Relaxed structures: AuSn4 with Cu on 2 of 4 Au sites

The cell and atoms relaxed within their starting symmetry. The learned potential PET-MAD chose the sites of any additives.

The crystal (Au2Cu2Sn16), relaxed in r2SCAN:
{"group": "P-1", "cell": {"a": 6.768, "b": 9.123, "c": 9.123, "alpha": 89.72, "beta": 70.13, "gamma": 70.0}, "sites": [["Au", "2i", 0.4993, 0.751, 0.9989], ["Cu", "2i", 0.4986, 0.751, 0.4994], ["Sn", "2i", 0.2322, 0.0687, 0.9895], ["Sn", "2i", 0.2322, 0.5669, 0.1442], ["Sn", "2i", 0.2362, 0.8951, 0.3242], ["Sn", "2i", 0.2405, 0.235, 0.326], ["Sn", "2i", 0.2465, 0.7333, 0.8033], ["Sn", "2i", 0.2513, 0.3934, 0.8027], ["Sn", "2i", 0.2519, 0.0619, 0.6441], ["Sn", "2i", 0.252, 0.5616, 0.4783]]}
